Relaxed structures from a DFT study of these cases:
- an O vacancy with added H near the interface of SiO2 on the polar faces of 4H-SiC
- an O vacancy near the interface of SiO2 on the polar faces of 4H-SiC

They can include metastable forms and reference structures, such as a clean host or a free molecule. Learned potentials proposed many of the starting structures, and made any amorphous part.

A periodic cell (C91H9O62Si120, charge +3), relaxed in r2SCAN:
282
Lattice="11.0972 0 0 -0.4268 11.089 0 -0.8096 0.6209 25.9901" pbc="T T T"
C 4.061 4.641 0.498
C 4.933 1.64 0.641
C 3.172 7.631 0.62
C 7.96 1.046 0.732
C 0.972 5.308 0.721
C 6.158 6.868 0.694
C 8.276 9.034 0.693
C 10.85 0.12 0.753
C 1.886 2.389 0.755
C 10.013 3.057 0.778
C 7.034 3.896 0.774
C 9.184 6.073 0.811
C 0.183 8.295 0.799
C 5.306 9.821 0.778
C 2.318 10.566 0.751
Si 3.627 2.905 1.22
Si 2.755 5.859 1.155
Si 6.596 2.181 1.336
Si 5.738 5.136 1.28
Si 7.853 7.327 1.339
Si 4.879 8.09 1.32
Si 1.897 8.824 1.329
Si 7.035 10.327 1.259
Si 4.035 11.049 1.347
Si 1.459 0.667 1.364
Si 0.605 3.585 1.37
Si 8.738 4.323 1.38
Si -0.225 6.591 1.425
Si 9.982 9.507 1.362
Si 9.634 1.371 1.484
C 2.752 5.849 3.127
C 6.597 2.158 3.235
C 3.622 2.905 3.161
C 5.731 5.117 3.194
C 7.878 7.324 3.233
C 4.881 8.077 3.216
C 1.907 8.81 3.228
C 7.036 10.317 3.193
C 4.038 11.042 3.237
C 1.469 0.675 3.255
C 9.603 1.395 3.329
C 0.619 3.615 3.261
C 8.737 4.362 3.265
C -0.22 6.577 3.289
C 10.001 9.528 3.256
Si 6.173 0.437 3.848
Si 3.187 1.184 3.838
Si 5.313 3.393 3.828
Si 2.341 4.131 3.808
Si 7.44 5.6 3.844
Si 4.452 6.345 3.811
Si 1.498 7.077 3.838
Si 6.596 8.576 3.824
Si 3.609 9.312 3.848
Si 0.212 1.902 3.907
Si 8.301 2.639 3.88
Si 10.447 4.849 3.882
Si 9.584 7.81 3.874
Si 0.621 10.032 3.862
Si 8.729 10.759 3.886
C 5.317 3.387 5.748
C 2.341 4.129 5.739
C 4.46 6.345 5.735
C 6.597 8.569 5.743
C 6.175 0.428 5.76
C 3.188 1.178 5.755
C 0.204 1.903 5.798
C 8.301 2.64 5.781
C 10.444 4.855 5.78
C 7.447 5.601 5.757
C 1.492 7.079 5.753
C 9.588 7.813 5.774
C 3.611 9.31 5.757
C 0.626 10.035 5.77
C 8.729 10.766 5.785
Si 1.487 0.673 6.382
Si 9.585 1.407 6.381
Si 6.59 2.151 6.371
Si 3.615 2.897 6.364
Si 0.638 3.632 6.376
Si 8.731 4.368 6.368
Si 5.737 5.112 6.354
Si 2.764 5.849 6.363
Si -0.218 6.584 6.365
Si 7.874 7.331 6.356
Si 4.888 8.073 6.351
Si 1.91 8.805 6.371
Si 10.017 9.539 6.379
Si 7.02 10.286 6.377
Si 4.04 11.033 6.37
C 1.488 0.674 8.29
C 9.586 1.41 8.285
C 6.59 2.147 8.289
C 3.618 2.89 8.283
C 0.638 3.631 8.286
C 8.736 4.365 8.278
C 5.739 5.111 8.273
C 2.761 5.85 8.279
C -0.219 6.586 8.272
C 7.876 7.334 8.266
C 4.889 8.074 8.265
C 1.91 8.805 8.281
C 10.019 9.544 8.283
C 7.019 10.29 8.289
C 4.041 11.031 8.289
Si 7.88 0.925 8.902
Si 4.886 1.66 8.922
Si 1.918 2.401 8.903
Si 10.029 3.129 8.878
Si 7.021 3.871 8.865
Si 4.028 4.612 8.889
Si 1.058 5.355 8.898
Si 9.165 6.101 8.854
Si 6.162 6.846 8.865
Si 3.19 7.574 8.898
Si 0.203 8.309 8.889
Si 8.306 9.063 8.876
Si 5.312 9.794 8.901
Si 2.34 10.529 8.9
Si -0.65 11.272 8.889
C 7.886 0.93 10.836
C 1.925 2.404 10.821
C 10.037 3.121 10.806
C 7.025 3.869 10.789
C 4.019 4.61 10.815
C 1.055 5.351 10.823
C 9.157 6.097 10.767
C 6.16 6.849 10.78
C 3.193 7.577 10.821
C 0.199 8.301 10.799
C 8.307 9.075 10.795
C 5.313 9.796 10.83
C 2.339 10.53 10.811
C -0.648 11.274 10.794
C 4.889 1.661 10.886
Si 8.754 4.355 11.281
Si 5.726 5.112 11.321
Si 7.875 7.349 11.321
Si 1.488 0.677 11.402
Si 9.608 1.398 11.428
Si 6.608 2.155 11.437
Si 0.648 3.62 11.426
Si 2.759 5.861 11.444
Si -0.234 6.576 11.395
Si 1.905 8.808 11.416
Si 10.031 9.55 11.39
Si 7.016 10.293 11.419
Si 3.604 2.906 11.495
Si 4.889 8.079 11.451
Si 4.027 11.005 11.469
C 8.662 4.415 13.219
C 5.712 5.114 13.23
C 1.494 0.679 13.266
C -0.269 6.551 13.324
C 7.875 7.372 13.259
C 1.881 8.814 13.299
C 10.027 9.547 13.27
C 7.022 10.301 13.347
C 9.627 1.401 13.391
C 6.619 2.171 13.441
C 0.628 3.6 13.353
C 2.761 5.878 13.362
C 4.901 8.081 13.406
C 3.603 2.932 13.487
Si 7.388 5.673 13.466
C 4.019 10.99 13.452
Si 10.442 4.813 13.846
Si 6.161 0.419 13.887
Si 8.373 2.65 13.893
Si 4.485 6.35 13.931
Si 1.438 7.109 13.923
Si 9.602 7.828 13.866
Si 0.628 10.055 13.901
Si 8.755 10.748 13.935
Si 3.157 1.163 13.99
Si 0.26 1.865 13.995
Si 5.345 3.437 13.99
Si 6.612 8.576 13.982
Si 2.274 4.207 14.051
Si 3.538 9.219 14.062
C 9.075 4.08 14.883
H 1.255 7.183 15.365
O 4.778 6.187 15.537
O 9.487 7.924 15.487
O 0.662 10.226 15.541
H 6.075 0.491 15.597
O 2.968 1.022 15.615
O 0.455 1.68 15.645
O 5.617 3.701 15.589
O 1.922 4.498 15.641
H 8.484 4.649 15.609
O 6.964 8.589 15.598
O 8.725 10.519 15.563
O 3.327 8.944 15.671
Si 8.468 9.015 16.158
Si 1.532 0.549 16.253
Si 5.17 4.959 16.536
H 10.471 1.872 17.129
Si 2.357 5.12 17.101
O 2.415 6.735 17.08
Si 3.048 8.23 17.137
Si 6.228 0.75 17.212
O 7.492 1.722 17.206
O 3.845 4.533 17.338
O 4.887 1.481 17.684
O 6.241 5.357 17.656
O 8.745 8.982 17.712
O 6.02 10.339 17.712
O 4.516 8.121 17.789
O 1.221 11.509 17.841
O 10.028 1.541 17.92
O 2.069 9.108 18.064
Si 8.618 2.162 18.345
O 1.471 4.559 18.317
O 8.679 3.788 18.395
O 8.942 6.48 18.631
Si 5.556 9.023 18.615
Si 8.396 7.978 18.942
O 6.777 8.06 19.01
Si 1.457 10.321 18.963
Si 4.543 2.237 19.123
O 2.991 2.616 19.239
O 5.508 3.488 19.328
Si 5.891 5.056 19.265
Si 8.716 5.068 19.416
O 0.039 10.01 19.64
O 8.124 1.458 19.709
Si 1.865 3.695 19.66
H 4.827 5.918 19.765
O 4.864 9.596 19.925
O 7.256 5.221 20.105
O 4.979 1.157 20.218
O 0.533 2.95 20.188
O 2.5 10.668 20.165
O 9.047 8.558 20.275
O 9.835 4.835 20.537
Si 4.053 10.776 20.661
Si 10.072 9.686 20.823
O 2.417 4.657 20.86
Si 8.632 1.169 21.237
Si -0.519 3.585 21.269
O 9.206 10.983 21.251
O 9.486 2.479 21.672
O 1.042 6.71 21.742
O -0.242 9.04 22.076
O 7.314 0.943 22.157
Si 1.636 5.259 22.168
O 4.515 10.681 22.197
O 0.389 4.223 22.464
Si 0.191 7.647 22.759
Si 5.616 11.53 23.06
O 9.963 6.801 23.196
O 2.522 5.505 23.496
O 5.211 1.573 23.818
O 1.145 7.926 24.041
O 8.829 4.47 24.094
O 4.116 3.709 24.217
O 9.756 2.039 24.296
O 5.076 5.998 24.302
O 3.94 8.195 24.261
O 6.681 8.25 24.273
O 2.39 10.128 24.326
O 8.711 10.382 24.321
O 6.167 10.657 24.283
O -0.001 11.248 24.323
O 2.616 1.598 24.363
Si 9.587 5.886 24.469
Si 3.677 5.183 24.595
Si 4.072 2.214 24.743
Si 5.322 7.52 24.811
Si 2.445 8.573 24.756
Si 7.32 9.674 24.823
Si 1.498 11.329 24.893
Si 9.631 11.636 24.873
Si 8.795 3.129 25.035
O 7.444 2.144 25.324
O -0.094 5.671 25.282
O 8.551 6.775 25.355
H 0.995 3.022 25.649
H 6.256 4.505 25.668
H -0.646 8.867 25.693
H 4.465 10.452 25.674

A periodic cell (C91H9O62Si120, charge +3), relaxed in r2SCAN:
282
Lattice="11.0972 0 0 -0.4268 11.089 0 -0.8096 0.6209 25.9901" pbc="T T T"
C 4.055 4.643 0.499
C 3.167 7.636 0.621
C 7.957 1.05 0.741
C 4.931 1.643 0.65
C 0.969 5.311 0.728
C 6.153 6.871 0.699
C 8.268 9.043 0.689
C 10.847 0.126 0.758
C 1.883 2.393 0.763
C 10.009 3.061 0.785
C 7.03 3.9 0.78
C 9.182 6.079 0.813
C 0.18 8.301 0.803
C 5.304 9.827 0.781
C 2.315 10.571 0.756
Si 3.623 2.909 1.228
Si 2.751 5.863 1.162
Si 6.594 2.186 1.346
Si 5.734 5.14 1.286
Si 7.849 7.334 1.34
Si 4.875 8.095 1.325
Si 1.893 8.829 1.334
Si 7.031 10.332 1.269
Si 1.456 0.672 1.372
Si 0.601 3.589 1.38
Si 8.736 4.329 1.386
Si -0.228 6.596 1.431
Si 9.977 9.513 1.365
Si 4.032 11.052 1.356
Si 9.631 1.376 1.492
C 2.751 5.855 3.133
C 6.595 2.164 3.244
C 3.62 2.91 3.169
C 5.728 5.123 3.2
C 7.875 7.331 3.236
C 4.878 8.083 3.222
C 1.905 8.816 3.234
C 7.033 10.323 3.201
C 4.036 11.047 3.245
C 1.467 0.68 3.263
C 9.601 1.401 3.338
C 0.617 3.621 3.27
C 8.735 4.369 3.271
C -0.222 6.583 3.295
C 9.997 9.534 3.26
Si 3.184 1.19 3.847
Si 5.31 3.399 3.838
Si 2.339 4.137 3.817
Si 4.45 6.351 3.819
Si 1.496 7.084 3.846
Si 6.593 8.582 3.832
Si 6.171 0.443 3.858
Si 0.209 1.907 3.917
Si 8.298 2.645 3.89
Si 10.444 4.856 3.89
Si 7.438 5.607 3.851
Si 9.581 7.816 3.881
Si 3.606 9.319 3.857
Si 0.618 10.038 3.87
Si 8.726 10.765 3.896
C 2.341 4.136 5.748
C 4.459 6.354 5.744
C 6.173 0.436 5.77
C 3.186 1.185 5.764
C 0.202 1.909 5.808
C 8.299 2.647 5.79
C 5.316 3.394 5.757
C 10.442 4.862 5.788
C 7.445 5.609 5.764
C 1.491 7.086 5.76
C 9.586 7.821 5.78
C 6.596 8.577 5.751
C 3.61 9.318 5.767
C 0.623 10.042 5.779
C 8.727 10.773 5.794
Si 1.486 0.679 6.394
Si 9.583 1.414 6.394
Si 6.588 2.158 6.385
Si 3.615 2.903 6.376
Si 0.636 3.639 6.385
Si 8.729 4.375 6.378
Si 5.736 5.12 6.365
Si 2.763 5.857 6.372
Si -0.22 6.592 6.373
Si 7.872 7.34 6.366
Si 4.887 8.083 6.363
Si 1.909 8.813 6.381
Si 10.014 9.547 6.39
Si 7.017 10.294 6.39
Si 4.039 11.041 6.383
C 1.489 0.682 8.302
C 9.583 1.417 8.298
C 6.589 2.154 8.303
C 3.619 2.897 8.295
C 0.637 3.638 8.293
C 8.733 4.373 8.287
C 5.739 5.119 8.284
C 2.762 5.858 8.286
C -0.221 6.595 8.278
C 7.874 7.344 8.275
C 4.889 8.086 8.277
C 1.91 8.815 8.292
C 10.017 9.554 8.294
C 7.016 10.3 8.302
C 4.041 11.04 8.302
Si 7.877 0.933 8.923
Si 4.888 1.667 8.943
Si 1.919 2.409 8.913
Si 10.027 3.137 8.887
Si 7.019 3.876 8.882
Si 4.028 4.62 8.898
Si 1.058 5.364 8.902
Si 9.162 6.11 8.861
Si 6.161 6.855 8.876
Si 3.19 7.584 8.907
Si 0.203 8.319 8.896
Si 8.302 9.075 8.893
Si 5.311 9.806 8.923
Si 2.343 10.54 8.919
Si -0.65 11.281 8.902
C 1.926 2.413 10.832
C 10.035 3.13 10.814
C 7.023 3.872 10.805
C 4.02 4.62 10.824
C 1.055 5.359 10.824
C 9.156 6.106 10.772
C 6.16 6.859 10.789
C 3.194 7.587 10.829
C 0.199 8.312 10.805
C 8.301 9.091 10.812
C 2.348 10.543 10.833
C -0.645 11.286 10.809
C 7.883 0.939 10.857
C 4.891 1.669 10.909
C 5.313 9.811 10.853
Si 8.751 4.364 11.288
Si 5.728 5.121 11.328
Si 7.875 7.362 11.327
Si 1.493 0.687 11.415
Si 9.604 1.407 11.441
Si 0.646 3.629 11.428
Si 2.758 5.871 11.444
Si -0.234 6.585 11.393
Si 1.906 8.82 11.422
Si 10.028 9.56 11.396
Si 6.607 2.155 11.487
Si 3.608 2.914 11.503
Si 4.89 8.094 11.462
Si 7.008 10.311 11.469
Si 4.038 11.019 11.521
C 8.663 4.427 13.227
C 5.712 5.131 13.238
C 1.497 0.693 13.29
C -0.266 6.559 13.317
C 7.878 7.383 13.263
C 1.881 8.823 13.304
C 10.029 9.558 13.276
C 9.622 1.411 13.402
C 0.627 3.611 13.354
C 2.759 5.887 13.359
C 4.902 8.098 13.416
C 7.011 10.32 13.387
C 6.617 2.176 13.477
C 3.606 2.943 13.5
Si 7.391 5.686 13.469
C 4.028 11.007 13.508
Si 10.441 4.826 13.845
Si 8.364 2.663 13.905
Si 4.48 6.369 13.921
Si 1.436 7.117 13.917
Si 9.608 7.834 13.858
Si 0.627 10.06 13.898
Si 8.745 10.752 13.944
Si 3.164 1.175 13.993
Si 0.248 1.88 13.99
Si 5.356 3.452 13.993
Si 2.274 4.216 14.043
Si 6.622 8.593 13.993
Si 3.538 9.238 14.07
Si 6.169 0.433 14.161
C 9.081 4.095 14.889
H 1.248 7.184 15.358
O 4.745 6.221 15.533
O 9.518 7.918 15.481
O 0.667 10.235 15.546
O 0.432 1.696 15.649
O 5.595 3.73 15.599
O 1.926 4.486 15.639
H 8.493 4.668 15.614
O 6.992 8.565 15.611
O 8.745 10.515 15.577
O 2.947 1.082 15.67
O 3.311 8.953 15.681
Si 8.498 9.003 16.155
Si 1.471 0.557 16.263
Si 5.16 5.006 16.523
Si 6.255 0.609 16.734
H 3.999 1.388 16.741
H 10.378 1.845 17.064
Si 2.344 5.12 17.092
O 2.359 6.732 17.082
Si 3.024 8.214 17.128
O 7.387 1.67 17.161
O 3.845 4.564 17.34
O 4.795 1.447 17.378
O 6.239 5.42 17.63
O 5.897 10.314 17.571
O 8.798 8.966 17.706
O 1.64 0.429 17.847
O 9.94 1.481 17.843
O 4.486 8.055 17.779
O 2.056 9.108 18.053
Si 8.528 2.104 18.278
O 8.629 3.737 18.306
O 1.475 4.522 18.304
Si 5.549 9.003 18.525
O 8.931 6.435 18.588
Si 8.407 7.942 18.905
O 6.791 8.061 18.921
Si 4.584 2.201 18.96
Si 1.448 10.311 18.96
O 5.613 3.395 19.093
O 3.055 2.605 19.166
Si 5.923 4.992 19.209
Si 8.725 5.002 19.344
Si 1.903 3.662 19.633
O 0.037 10.001 19.645
O 8.106 1.439 19.683
H 4.82 5.744 19.795
O 5.082 1.043 19.913
O 4.885 9.525 19.88
O 7.275 5.141 20.067
O 2.523 10.679 20.125
O 0.6 2.872 20.164
O 9.06 8.492 20.253
O 9.874 4.746 20.428
Si 4.097 10.75 20.552
O 2.444 4.622 20.837
Si 10.056 9.644 20.81
Si 8.629 1.145 21.199
Si -0.483 3.524 21.211
O 9.159 10.924 21.22
O 9.53 2.423 21.633
O 1.053 6.683 21.725
O 7.318 0.981 22.141
Si 1.647 5.229 22.143
O -0.247 9.01 22.062
O 4.522 10.78 22.094
O 0.397 4.192 22.409
Si 0.204 7.621 22.748
Si 5.62 11.553 23.031
O 9.979 6.775 23.189
O 2.52 5.47 23.48
O 5.209 1.564 23.826
O 1.162 7.912 24.023
O 8.825 4.471 24.1
O 4.134 3.707 24.228
O 6.154 10.631 24.224
O 9.752 2.046 24.296
O 5.063 6.005 24.301
O 3.944 8.21 24.262
O 6.685 8.241 24.285
O 2.38 10.131 24.324
O 8.702 10.394 24.322
O -0.006 11.254 24.327
O 2.617 1.602 24.369
Si 9.591 5.881 24.474
Si 3.672 5.178 24.596
Si 4.074 2.212 24.754
Si 5.318 7.522 24.817
Si 2.444 8.576 24.756
Si 7.311 9.679 24.816
Si 1.494 11.334 24.898
Si 9.626 11.644 24.877
Si 8.791 3.131 25.042
O 7.443 2.14 25.331
O -0.09 5.669 25.288
O 8.562 6.781 25.357
H 0.992 3.027 25.657
H 6.253 4.508 25.675
H -0.65 8.872 25.697
H 4.466 10.46 25.677

A periodic cell (C91H9O62Si120, charge +2, net moment 1 μB), relaxed in r2SCAN:
282
Lattice="11.0972 0 0 -0.4268 11.089 0 -0.8096 0.6209 25.9901" pbc="T T T"
C 4.061 4.628 0.507
C 3.176 7.618 0.625
C 7.963 1.029 0.73
C 4.921 1.635 0.66
C 0.976 5.293 0.726
C 6.157 6.853 0.697
C 8.266 9.026 0.674
C 10.851 0.103 0.758
C 1.887 2.374 0.758
C 10.016 3.045 0.782
C 7.035 3.881 0.77
C 9.184 6.059 0.812
C 0.182 8.28 0.794
C 5.307 9.812 0.773
C 2.319 10.548 0.75
Si 3.62 2.895 1.244
Si 2.756 5.847 1.172
Si 6.598 2.167 1.341
Si 5.741 5.12 1.293
Si 7.853 7.315 1.34
Si 4.881 8.079 1.33
Si 1.895 8.808 1.338
Si 7.034 10.314 1.271
Si 1.461 0.652 1.373
Si 0.608 3.571 1.383
Si 8.738 4.31 1.388
Si -0.224 6.577 1.431
Si 9.98 9.49 1.364
Si 4.032 11.033 1.359
Si 9.633 1.356 1.492
C 2.753 5.835 3.125
C 6.598 2.141 3.23
C 3.62 2.892 3.167
C 5.731 5.102 3.192
C 7.878 7.312 3.226
C 4.881 8.064 3.213
C 1.907 8.795 3.227
C 9.999 9.511 3.249
C 7.036 10.302 3.189
C 4.037 11.026 3.238
C 1.471 0.658 3.255
C 9.605 1.379 3.327
C 0.622 3.6 3.261
C 8.738 4.347 3.26
C -0.219 6.563 3.285
Si 5.313 3.377 3.838
Si 2.342 4.118 3.82
Si 7.441 5.586 3.847
Si 4.452 6.333 3.819
Si 1.499 7.063 3.847
Si 6.594 8.562 3.831
Si 6.173 0.42 3.855
Si 3.186 1.169 3.852
Si 0.214 1.886 3.915
Si 8.301 2.623 3.885
Si 10.447 4.835 3.887
Si 9.584 7.795 3.881
Si 3.608 9.297 3.86
Si 0.62 10.016 3.871
Si 8.729 10.741 3.892
C 5.318 3.372 5.743
C 2.347 4.117 5.735
C 7.446 5.587 5.743
C 4.458 6.334 5.727
C 1.497 7.064 5.747
C 6.594 8.556 5.735
C 6.174 0.408 5.753
C 3.188 1.163 5.759
C 0.205 1.887 5.793
C 8.301 2.622 5.77
C 10.446 4.84 5.769
C 9.588 7.798 5.768
C 3.611 9.294 5.759
C 0.625 10.02 5.771
C 8.728 10.745 5.777
Si 1.485 0.658 6.396
Si 9.583 1.386 6.381
Si 6.59 2.129 6.372
Si 3.617 2.884 6.38
Si 0.643 3.619 6.375
Si 8.731 4.353 6.367
Si 5.734 5.103 6.355
Si 2.767 5.836 6.376
Si -0.213 6.57 6.366
Si 7.868 7.318 6.357
Si 4.889 8.058 6.366
Si 1.911 8.789 6.383
Si 10.014 9.522 6.392
Si 7.019 10.268 6.389
Si 4.041 11.016 6.384
C 5.732 5.105 8.247
C -0.209 6.575 8.249
C 7.867 7.324 8.24
C 1.486 0.661 8.296
C 9.582 1.383 8.261
C 6.587 2.12 8.264
C 3.62 2.877 8.29
C 0.649 3.62 8.261
C 8.734 4.351 8.252
C 2.765 5.835 8.282
C 4.892 8.056 8.27
C 1.913 8.79 8.283
C 10.017 9.528 8.285
C 7.019 10.271 8.29
C 4.04 11.012 8.291
Si 10.042 3.1 8.845
Si 6.997 3.852 8.837
Si 9.167 6.107 8.825
Si 7.879 0.909 8.909
Si 4.889 1.643 8.932
Si 1.915 2.393 8.916
Si 4.04 4.603 8.911
Si 1.057 5.34 8.903
Si 6.169 6.824 8.887
Si 3.194 7.558 8.912
Si 0.204 8.293 8.898
Si 8.303 9.036 8.897
Si 5.314 9.775 8.918
Si 2.338 10.514 8.913
Si -0.658 11.258 8.903
C 10.053 3.089 10.714
C 6.988 3.843 10.697
C 9.166 6.113 10.682
C 7.882 0.913 10.831
C 1.913 2.401 10.836
C 4.045 4.604 10.832
C 1.055 5.337 10.821
C 6.171 6.823 10.796
C 3.199 7.559 10.83
C 0.202 8.288 10.799
C 8.304 9.035 10.8
C 5.316 9.773 10.84
C 2.336 10.516 10.819
C -0.659 11.266 10.809
C 4.888 1.64 10.882
Si 8.736 4.349 11.106
Si 1.48 0.667 11.402
Si 9.59 1.419 11.441
Si 6.615 2.156 11.448
Si 0.605 3.618 11.441
Si 5.777 5.088 11.395
Si 2.765 5.836 11.449
Si -0.255 6.554 11.396
Si 7.888 7.292 11.392
Si 1.904 8.787 11.42
Si 10.019 9.532 11.393
Si 7.03 10.268 11.433
Si 3.609 2.897 11.48
Si 4.905 8.048 11.467
Si 4.036 10.987 11.478
C 8.741 4.335 12.836
C 1.487 0.67 13.296
C 5.817 5.079 13.293
C -0.283 6.526 13.309
C 7.905 7.263 13.303
C 1.886 8.784 13.311
C 10.024 9.549 13.273
C 7.042 10.254 13.328
C 9.586 1.444 13.429
C 6.633 2.179 13.404
C 0.566 3.622 13.403
C 2.781 5.848 13.367
C 4.92 8.043 13.432
C 3.591 2.916 13.473
C 4.025 10.965 13.458
Si 7.643 5.434 13.814
Si 3.178 1.152 13.883
Si 8.367 2.877 13.889
Si 10.198 4.79 13.856
Si 4.543 6.286 13.934
Si 1.418 7.058 13.9
Si 9.6 7.805 13.861
Si 0.619 10.022 13.873
Si 8.74 10.769 13.928
Si 6.213 0.415 13.973
Si 0.214 1.883 13.961
Si 5.362 3.412 13.967
Si 2.241 4.188 14.028
Si 6.667 8.513 13.976
Si 3.557 9.186 14.056
C 8.732 4.396 15.166
H 1.262 7.134 15.349
O 9.541 7.949 15.499
O 0.672 10.198 15.541
O 2.926 1.049 15.648
O 0.408 1.682 15.647
O 5.494 3.611 15.614
O 4.715 6.138 15.587
O 6.98 8.573 15.621
O 8.746 10.525 15.569
O 1.988 4.426 15.663
O 3.328 8.921 15.698
Si 8.487 9.015 16.131
Si 1.385 0.525 16.243
H 3.632 1.334 16.312
H 8.722 4.443 16.253
Si 5.144 4.894 16.53
H 10.25 1.884 16.96
Si 2.352 5.08 17.098
O 2.365 6.694 17.13
Si 3.016 8.182 17.12
O 3.838 4.483 17.437
O 4.633 1.648 17.461
O 7.207 1.736 17.608
O 6.213 5.27 17.682
O 8.739 8.992 17.708
O 1.611 0.434 17.824
O 9.867 1.538 17.777
O 5.76 10.312 17.779
Si 5.985 0.788 17.945
O 4.447 8.014 17.863
O 2.066 9.105 18.07
O 1.453 4.507 18.316
Si 8.565 2.162 18.449
O 8.677 3.774 18.577
Si 5.494 8.915 18.649
O 8.93 6.496 18.738
Si 4.375 2.394 18.944
Si 8.403 8.016 18.945
Si 1.466 10.335 18.932
O 6.777 8.041 19.01
Si 5.832 5.081 19.279
O 2.873 2.537 19.388
O 5.376 3.508 19.442
Si 8.666 5.099 19.531
O 5.253 0.982 19.569
Si 1.777 3.722 19.7
O 0.102 10.059 19.716
O 8.257 1.394 19.83
H 4.778 5.966 19.756
O 4.872 9.454 20.041
O 2.598 10.808 20.028
O 0.429 3.024 20.224
O 7.174 5.228 20.156
O 9.027 8.67 20.268
Si 4.135 10.787 20.512
O 9.755 4.917 20.695
O 2.398 4.667 20.869
Si -0.995 9.717 20.873
Si 8.727 1.195 21.367
Si -0.555 3.668 21.367
O 9.31 11.024 21.403
O 1.05 6.724 21.744
O 9.498 2.541 21.792
O 4.514 11.102 22.009
O -0.231 9.02 22.098
O 7.375 1.036 22.241
Si 1.657 5.289 22.197
O 0.417 4.26 22.525
Si 0.195 7.632 22.787
Si 5.648 11.639 23.084
O 9.968 6.783 23.203
O 2.557 5.557 23.498
O 5.261 1.606 23.94
O 8.854 4.444 24.087
O 1.15 7.907 24.06
O 4.04 3.692 24.202
O 6.107 10.558 24.157
O 9.806 2.032 24.315
O 5.089 5.966 24.314
O 3.947 8.165 24.256
O 6.692 8.21 24.279
O 2.401 10.101 24.315
O 8.67 10.408 24.31
O -0.003 11.198 24.33
O 2.627 1.554 24.354
Si 9.596 5.864 24.481
Si 3.677 5.177 24.621
Si 4.045 2.216 24.788
Si 5.329 7.491 24.824
Si 2.457 8.55 24.773
Si 7.295 9.662 24.806
Si 1.5 11.293 24.901
Si 9.637 11.619 24.891
Si 8.824 3.111 25.048
O 7.489 2.096 25.317
O -0.081 5.659 25.282
O 8.55 6.744 25.353
H 0.999 3.009 25.652
H 6.263 4.492 25.665
H -0.644 8.85 25.689
H 4.465 10.443 25.67
